Relaxed structures from a DFT study of the gas-phase addition MoO2(acac)2 + H2 → Mo(acac)2(OH)2; acac: acetylacetonate

They can include metastable forms and fragments. Learned potentials proposed many of the starting structures.

A free molecule (10 C, 16 H, 1 Mo and 6 O atoms, triplet), relaxed in ωB97X-D3(BJ):
33
pbc="F F F"
Mo -1.184 0.301 0.581
C 0.651 -3.028 -1.667
H 1.429 -2.444 -2.181
H 1.052 -4.011 -1.386
H -0.181 -3.16 -2.376
C 0.154 -2.241 -0.48
O -0.296 -1.083 -0.756
C 0.22 -2.813 0.805
H 0.639 -3.816 0.882
C -0.2 -2.201 1.998
C -0.049 -2.935 3.306
H 0.411 -3.924 3.184
H 0.562 -2.326 3.989
H -1.043 -3.047 3.766
O -0.716 -1.038 2.096
C -1.37 3.294 -2.611
H -1.792 2.636 -3.386
H -0.649 3.984 -3.068
H -2.204 3.867 -2.177
C -0.753 2.443 -1.53
O -1.553 1.615 -0.982
C 0.606 2.604 -1.21
H 1.161 3.359 -1.766
C 1.314 1.871 -0.238
C 2.777 2.162 -0.012
H 2.916 2.473 1.035
H 3.162 2.942 -0.681
H 3.35 1.233 -0.156
O 0.83 0.952 0.498
O -2.849 -0.558 0.306
H -3.404 -0.204 -0.402
O -1.54 1.667 1.842
H -1.45 1.424 2.774

A free molecule (10 C, 16 H, 1 Mo and 6 O atoms, singlet), relaxed in ωB97X-D3(BJ):
33
pbc="F F F"
Mo -1.181 0.337 0.706
C 0 -3.157 3.066
H -0.966 -3.299 3.574
H 0.44 -4.135 2.834
H 0.659 -2.613 3.76
C -0.217 -2.312 1.836
O -0.72 -1.161 2.061
C 0.13 -2.822 0.573
H 0.543 -3.829 0.541
C -0.021 -2.149 -0.655
C 0.378 -2.844 -1.933
H 0.79 -3.846 -1.76
H -0.507 -2.918 -2.585
H 1.119 -2.224 -2.459
O -0.48 -0.972 -0.805
C 2.888 1.886 -0.045
H 3.127 2.13 1.001
H 3.302 2.659 -0.706
H 3.358 0.916 -0.27
C 1.392 1.745 -0.179
O 0.871 0.844 0.553
C 0.695 2.585 -1.067
H 1.282 3.31 -1.631
C -0.693 2.579 -1.285
C -1.299 3.548 -2.269
H -1.859 2.983 -3.028
H -0.545 4.177 -2.76
H -2.02 4.188 -1.737
O -1.533 1.809 -0.71
O -2.916 -0.367 0.456
H -3.482 0.081 -0.19
O -1.342 1.597 2.106
H -1.193 1.274 3.005

A free molecule (10 C, 16 H, 1 Mo and 6 O atoms, triplet), relaxed in ωB97X-V:
33
pbc="F F F"
Mo -1.191 0.302 0.583
C 0.652 -3.001 -1.675
H 1.423 -2.406 -2.191
H 1.065 -3.982 -1.4
H -0.182 -3.139 -2.382
C 0.152 -2.223 -0.483
O -0.311 -1.068 -0.755
C 0.227 -2.796 0.801
H 0.656 -3.797 0.876
C -0.198 -2.188 1.995
C -0.042 -2.922 3.304
H 0.43 -3.906 3.183
H 0.562 -2.305 3.989
H -1.036 -3.044 3.762
O -0.724 -1.029 2.094
C -1.369 3.279 -2.613
H -1.8 2.619 -3.382
H -0.645 3.962 -3.077
H -2.198 3.861 -2.179
C -0.754 2.43 -1.529
O -1.559 1.608 -0.975
C 0.607 2.586 -1.209
H 1.167 3.336 -1.769
C 1.308 1.854 -0.231
C 2.772 2.135 -0.002
H 2.912 2.447 1.046
H 3.167 2.911 -0.672
H 3.34 1.201 -0.142
O 0.815 0.943 0.509
O -2.854 -0.557 0.311
H -3.399 -0.193 -0.401
O -1.547 1.668 1.842
H -1.446 1.416 2.771
